Relaxed point defects in SnZr3O8 (P2)

Each is one defect in a periodic cell, named by the atoms that it adds and removes. Nearby atoms may have rearranged, and its site needn't be the most stable one. Unless it was free, the lattice is the bulk crystal's, which may come from another functional.

One Zr vacancy (O64Sn8Zr23, net moment 2 μB), relaxed in r2SCAN:
95
Lattice="0 -11.408 0 9.9136 5.704 -0.0561 -10.0113 -11.408 10.4988" pbc="T T T"
Sn -0.011 -4.709 0.047
Zr 7.384 -1.78 -0.005
Zr 7.39 3.86 -0.04
O 6.111 -6.237 0.929
O 1.34 -3.464 0.924
O 6.267 -3.41 0.923
O 1.12 -0.531 0.86
O 5.903 -0.539 0.911
O 6.233 2.266 0.873
O 1.065 -6.355 0.955
O 3.604 -7.868 1.542
O 3.772 -5.147 1.497
O -0.981 -10.723 1.676
O -1.446 -7.971 1.726
O -1.19 -5.091 1.662
O -1.407 -2.229 1.711
O 3.536 -2.23 1.718
O 3.566 0.689 1.782
O 2.653 -10.05 2.234
Zr 0.059 -12.476 2.625
Zr 4.871 -6.819 2.615
Zr -2.462 -9.711 2.673
Zr -0.061 -6.793 2.664
Zr 2.502 -4.015 2.663
Zr -2.475 -3.892 2.663
Zr 4.993 -1.22 2.684
O 5.992 0.609 3.416
O 1.19 -7.98 3.54
O 6.355 -7.925 3.463
O 1.025 -5.083 3.526
O 5.982 -5.066 3.523
O 1.331 -2.393 3.473
O 6.383 -2.32 3.507
O 1.218 -11.294 3.919
O -1.265 -11.898 4.199
O 3.649 -6.088 4.161
O -1.334 -9.152 4.348
O 3.828 -8.885 4.343
O -1.224 -6.209 4.32
O 3.629 -3.315 4.282
O 3.892 -0.579 4.289
O -1.357 -3.391 4.353
Zr 2.447 -7.635 5.033
Sn 4.926 -10.331 5.117
Zr 2.304 -1.609 5.105
Zr -2.53 -13.142 5.238
Sn -0.033 -4.669 5.231
Sn 4.861 -4.654 5.205
Sn -0.022 -10.439 5.251
Zr -2.473 -7.516 5.269
O -3.658 -14.814 6.126
O -3.99 -11.987 6.144
O 1.243 -9.126 6.146
O -3.824 -6.209 6.125
O 1.099 -6.234 6.105
O 1.224 -3.335 6.129
O -3.717 -9.1 6.173
O 1.109 -11.923 6.393
O -6.082 -16.455 6.859
O -1.207 -10.853 6.879
O -1.15 -5.095 6.91
O -6.501 -13.636 7.013
O -1.464 -13.64 6.951
O -6.131 -10.733 6.977
O -1.427 -7.993 6.951
O -6.488 -7.863 6.956
Zr -4.979 -18.186 7.731
Zr 0.035 -6.822 7.722
Zr -2.556 -15.329 7.788
Zr -2.522 -9.656 7.841
Zr 2.415 -9.694 7.798
Zr 2.392 -3.836 7.792
Zr -5.096 -12.522 7.851
Zr -0.072 -12.546 7.936
O 1.29 -8.02 8.745
O 1.029 -5.094 8.744
O -3.861 -16.521 8.785
O -3.668 -13.671 8.773
O -3.887 -10.852 8.755
O -3.698 -8 8.75
O 1.283 -13.709 8.92
O 1.066 -10.846 8.875
O -6.114 -17.56 9.393
O -1.248 -6.38 9.427
O -6.32 -14.812 9.546
O -1.405 -14.838 9.556
O -1.248 -11.975 9.553
O -6.184 -11.93 9.601
O -1.445 -9.182 9.565
O -6.408 -9.109 9.633
Sn -0.24 -16.299 10.299
Sn -4.996 -10.356 10.339
Sn -4.983 -16.087 10.443
Zr -7.374 -18.647 10.466
Zr -7.525 -13.293 10.479
